Relaxed structures from a DFT study of a free-standing 0.22 nm thick (100) film of CoSi (P213); 4 atomic layers, both faces Co/Si-terminated and cut 0.87 Å above the next Co/Si layer

They can include metastable forms, forms that only their symmetry keeps from distorting, and reference structures, such as a clean host or a free molecule. Many lattices were held, and may come from another functional.

A film (2 Co and 2 Si atoms), relaxed in PBEsol:
4
Lattice="4.3833 0 0 0 4.3833 0 0 0 15.9" pbc="T T F"
Co 0.892 0.448 7.894
Si 3.082 0.902 7.889
Si 1.352 2.637 7.896
Co 3.543 3.091 7.892

A film (2 Co and 2 Si atoms), relaxed in PBEsol:
4
Lattice="4.3833 0 0 0 4.3833 0 0 0 15.9" pbc="T T F"
Co 0.72 0.662 7.95
Si 1.467 2.854 7.937
Si 2.917 0.662 7.963
Co 3.663 2.854 7.95

A film (2 Co and 2 Si atoms), relaxed in r2SCAN:
4
Lattice="4.3833 0 0 0 4.3833 0 0 0 15.9" pbc="T T F"
Co 0.893 0.449 7.894
Si 3.078 0.906 7.89
Si 1.356 2.633 7.896
Co 3.541 3.09 7.892

A film (2 Co and 2 Si atoms, net moment 2.4 μB), relaxed in r2SCAN:
4
Lattice="4.3833 0 0 0 4.3833 0 0 0 15.9" pbc="T T F"
Co 0.884 0.441 7.894
Si 3.061 0.923 7.89
Si 1.374 2.616 7.896
Co 3.55 3.099 7.892
